Relaxed structures from a DFT study of AlH(CH3) adsorbed on Al/Co-terminated CoAl(110)

They can include metastable forms and reference structures, such as a clean host or a free molecule. Learned potentials proposed many of the starting structures, and made any amorphous part.

A slab (Al33CCo32H4), relaxed in rev-vdW-DF2 with the first 32 atoms held:
70
Lattice="9.8332 0 0 -3.2777 9.2708 0 0 0 22.5" pbc="T T F"
Al 0 0 6
Co 2.458 0 6
Al 4.917 0 6
Co 7.375 0 6
Co -0.819 2.318 6
Al 1.639 2.318 6
Co 4.097 2.318 6
Al 6.555 2.318 6
Al -1.639 4.635 6
Co 0.819 4.635 6
Al 3.278 4.635 6
Co 5.736 4.635 6
Co -2.458 6.953 6
Al 0 6.953 6
Co 2.458 6.953 6
Al 4.917 6.953 6
Co 0.819 1.159 8.007
Al 3.278 1.159 8.007
Co 5.736 1.159 8.007
Al 8.194 1.159 8.007
Al 0 3.477 8.007
Co 2.458 3.477 8.007
Al 4.917 3.477 8.007
Co 7.375 3.477 8.007
Co -0.819 5.794 8.007
Al 1.639 5.794 8.007
Co 4.097 5.794 8.007
Al 6.555 5.794 8.007
Al -1.639 8.112 8.007
Co 0.819 8.112 8.007
Al 3.278 8.112 8.007
Co 5.736 8.112 8.007
Co 7.356 0.01 10.008
Co -0.821 2.324 9.993
Al 1.638 2.318 10.009
Co 4.113 2.304 10.008
Al 6.557 2.321 10.032
Al -1.637 4.638 10.025
Co 0.813 4.635 10
Al 3.27 4.641 10.014
Co 5.742 4.636 9.994
Co -2.457 6.947 10
Al -0.003 6.949 10.024
Co 2.453 6.96 9.996
Al 4.917 6.952 10.009
Al -3.27 9.265 10.014
Co -0.811 9.268 9.996
Al 1.635 9.266 10.03
Co 0.848 1.161 11.934
Co 2.431 3.471 11.931
Co 4.09 5.822 11.934
Co 0.812 8.101 11.948
Co 5.739 8.084 11.931
Co 7.36 3.456 11.991
Co -0.825 5.787 11.956
Co 5.727 1.147 12.08
Al 8.259 1.13 12.053
Al 3.272 1.173 12.125
Al 4.867 3.528 12.053
Al 1.639 5.785 12.14
Al -1.648 8.109 12.14
Al 3.293 8.111 12.126
Al -0.021 3.464 12.168
Al 6.551 5.77 12.167
H 5.474 0.803 13.552
Al 6.611 2.394 13.926
C 6.617 2.396 15.879
H 7.023 1.448 16.265
H 5.592 2.503 16.267
H 7.227 3.218 16.281

A slab (Al33CCo32H4), relaxed in rev-vdW-DF2 with the first 32 atoms held:
70
Lattice="9.8332 0 0 -3.2777 9.2708 0 0 0 22.5" pbc="T T F"
Al 0 0 6
Co 2.458 0 6
Al 4.917 0 6
Co 7.375 0 6
Co -0.819 2.318 6
Al 1.639 2.318 6
Co 4.097 2.318 6
Al 6.555 2.318 6
Al -1.639 4.635 6
Co 0.819 4.635 6
Al 3.278 4.635 6
Co 5.736 4.635 6
Co -2.458 6.953 6
Al 0 6.953 6
Co 2.458 6.953 6
Al 4.917 6.953 6
Co 0.819 1.159 8.007
Al 3.278 1.159 8.007
Co 5.736 1.159 8.007
Al 8.194 1.159 8.007
Al 0 3.477 8.007
Co 2.458 3.477 8.007
Al 4.917 3.477 8.007
Co 7.375 3.477 8.007
Co -0.819 5.794 8.007
Al 1.639 5.794 8.007
Co 4.097 5.794 8.007
Al 6.555 5.794 8.007
Al -1.639 8.112 8.007
Co 0.819 8.112 8.007
Al 3.278 8.112 8.007
Co 5.736 8.112 8.007
Al 0.001 0 10.011
Co 2.467 0.01 10.024
Co 7.384 0 9.997
Al 1.636 2.32 10.024
Co 4.09 2.307 10.024
Al 6.555 2.322 10.005
Co 9.009 2.32 9.99
Co 0.816 4.639 9.99
Al 3.278 4.634 10.011
Co 5.729 4.637 10.002
Al 8.187 4.641 10.014
Co 2.462 6.945 9.997
Al -0.005 6.952 10.005
Al 4.917 6.953 10.026
Co 7.372 6.959 10.002
Al 1.648 9.264 10.016
Co 5.784 1.163 11.918
Co 7.354 3.479 11.933
Co -0.829 5.814 11.933
Co 4.082 5.778 11.945
Co 0.832 8.065 11.918
Co 5.746 8.132 11.945
Co 0.811 1.177 11.951
Co 2.439 3.479 11.951
Al -0.029 3.497 12.091
Al 6.548 5.8 12.136
Al 3.287 8.105 12.12
Al 3.353 1.105 12.239
Al 8.22 1.178 12.167
Al 4.892 3.467 12.159
Al 1.629 5.763 12.167
Al -1.638 8.138 12.158
H 3.233 1.189 14.023
Al 1.789 2.212 13.964
C 1.237 2.598 15.803
H 0.346 3.244 15.82
H 0.996 1.667 16.339
H 2.041 3.109 16.354
